Relaxed point defects in CaBi2La2 (I4/mmm)

Each is one defect in a periodic cell, named by the atoms that it adds and removes. Nearby atoms may have rearranged, and its site needn't be the most stable one. Unless it was free, the lattice is the bulk crystal's, which may come from another functional.

One Ca vacancy (Bi20Ca9La20), relaxed in r2SCAN:
49
Lattice="9.5134 4.7567 0 4.7567 -9.5134 0 2.3783 -21.4051 -15.5589" pbc="T T T"
Ca 9.147 -26.419 -15.557
Ca 6.981 -23.668 -15.556
Bi 11.913 -21.451 -13.16
Bi 7.115 -21.358 -13.158
Bi 7.135 -16.648 -13.115
Bi 7.112 -26.115 -13.008
Bi 11.917 -16.692 -13.01
La 9.488 -23.797 -12.503
La 4.711 -19 -12.481
La 9.541 -19.012 -12.51
La 14.269 -19.028 -12.494
La 9.563 -14.296 -12.488
La 7.134 -21.402 -9.481
La 7.135 -16.65 -9.489
La 11.893 -16.65 -9.472
La 7.136 -11.894 -9.485
La 11.891 -11.893 -9.466
Bi 9.512 -19.032 -9.354
Bi 4.764 -19.027 -9.33
Bi 4.755 -14.266 -9.342
Bi 9.503 -14.271 -9.342
Bi 9.514 -9.513 -9.334
Bi 7.127 -16.649 -6.229
Bi 7.134 -11.892 -6.225
Bi 11.893 -11.887 -6.204
Bi 7.146 -7.135 -6.217
Bi 11.893 -7.139 -6.217
La 4.758 -14.273 -6.078
La 9.512 -14.268 -6.087
La 4.758 -9.513 -6.092
La 9.512 -9.511 -6.074
La 9.513 -4.755 -6.07
La 7.136 -11.891 -3.065
La 2.424 -7.161 -3.078
La 7.086 -7.109 -3.071
La 11.917 -7.121 -3.056
La 7.107 -2.393 -3.049
Bi 4.78 -9.56 -2.551
Bi 4.731 -4.713 -2.548
Bi 9.492 -9.467 -2.398
Bi 9.514 -4.757 -2.444
Bi 9.533 -0.047 -2.401
Ca 9.611 -6.985 0
Ca 2.648 -5.119 -0.001
Ca 12.258 -4.499 -0.002
Ca 9.415 -2.529 0
Ca 7.135 0 0
Ca 2.109 0.362 0.001
Ca 9.667 2.263 -0.003

One La vacancy (Bi20Ca10La19), relaxed in r2SCAN:
49
Lattice="9.5134 4.7567 0 4.7567 -9.5134 0 2.3783 -21.4051 -15.5589" pbc="T T T"
Ca 4.771 -26.168 -15.547
Ca 11.887 -23.8 -15.548
Ca 9.499 -21.399 -15.547
Ca 11.899 -19.011 -15.543
Bi 7.134 -26.163 -13.147
Bi 7.136 -21.403 -13.148
Bi 11.894 -21.405 -13.136
Bi 7.137 -16.649 -13.149
Bi 11.893 -16.65 -13.134
La 9.511 -23.8 -12.494
La 4.757 -19.027 -12.54
La 9.5 -19.023 -12.487
La 14.274 -19.011 -12.486
La 9.531 -14.275 -12.486
La 7.132 -21.404 -9.485
La 7.133 -16.652 -9.486
La 7.134 -11.892 -9.481
La 11.896 -11.895 -9.486
La 11.894 -16.645 -9.375
Bi 4.755 -19.027 -9.345
Bi 9.514 -19.027 -9.323
Bi 4.755 -14.269 -9.337
Bi 9.51 -14.271 -9.322
Bi 9.513 -9.514 -9.323
Bi 7.128 -16.663 -6.211
Bi 7.151 -11.9 -6.208
Bi 11.877 -11.884 -6.21
Bi 11.901 -7.119 -6.211
La 4.757 -14.27 -6.091
La 9.549 -14.311 -6.063
La 4.799 -9.477 -6.063
La 9.478 -9.47 -6.063
La 9.472 -4.79 -6.078
Bi 7.136 -7.134 -6.009
La 7.127 -11.873 -3.063
La 2.394 -7.127 -3.065
La 11.873 -7.142 -3.065
La 7.142 -2.394 -3.065
Bi 4.707 -9.563 -2.381
Bi 9.561 -9.561 -2.383
Bi 4.707 -4.709 -2.382
Bi 9.562 -4.708 -2.383
Bi 9.513 0 -2.406
Ca 4.798 -7.143 -0.108
Ca 9.471 -7.129 -0.112
Ca 7.129 -4.801 -0.116
Ca 2.384 0.044 -0.111
Ca 11.893 -4.758 0.001
Ca 4.755 -2.378 0

One Bi vacancy (Bi19Ca10La20), relaxed in r2SCAN:
49
Lattice="9.5134 4.7567 0 4.7567 -9.5134 0 2.3783 -21.4051 -15.5589" pbc="T T T"
Ca 11.903 -19.019 -15.549
Bi 7.14 -26.166 -13.155
Bi 7.13 -21.402 -13.155
Bi 7.134 -16.646 -13.156
Bi 11.889 -21.401 -13.149
Bi 11.894 -16.645 -13.125
La 9.511 -23.786 -12.472
La 4.767 -19.016 -12.458
La 9.5 -19.031 -12.463
La 14.281 -19.031 -12.463
La 9.509 -14.262 -12.463
La 11.891 -16.648 -9.568
La 7.135 -21.393 -9.488
La 7.135 -16.661 -9.488
La 7.147 -11.893 -9.489
La 11.88 -11.892 -9.489
Bi 4.73 -19.044 -9.284
Bi 9.539 -19.012 -9.289
Bi 4.756 -14.27 -9.32
Bi 9.53 -14.295 -9.288
Bi 9.495 -9.489 -9.289
Bi 7.142 -16.662 -6.237
Bi 7.15 -11.886 -6.237
Bi 11.876 -11.895 -6.24
Bi 11.884 -7.12 -6.237
La 4.756 -14.269 -6.056
La 9.471 -14.246 -6.026
La 4.732 -9.557 -6.025
La 9.555 -9.536 -6.027
La 9.536 -4.711 -6.022
La 7.135 -7.138 -3.27
La 7.129 -11.884 -3.093
La 2.388 -7.132 -3.093
La 11.887 -7.137 -3.093
La 7.141 -2.388 -3.097
Bi 4.76 -9.509 -2.409
Bi 9.507 -9.512 -2.418
Bi 4.764 -4.762 -2.418
Bi 9.514 -4.764 -2.418
Bi 9.514 0 -2.408
Ca 4.786 -7.14 -0.025
Ca 9.485 -7.13 -0.039
Ca 2.386 -4.769 -0.005
Ca 7.131 -4.785 -0.039
Ca 11.892 -4.756 0.001
Ca 4.756 -2.38 -0.012
Ca 9.502 -2.384 -0.004
Ca 2.384 0.027 -0.026
Ca 7.126 0.013 -0.005
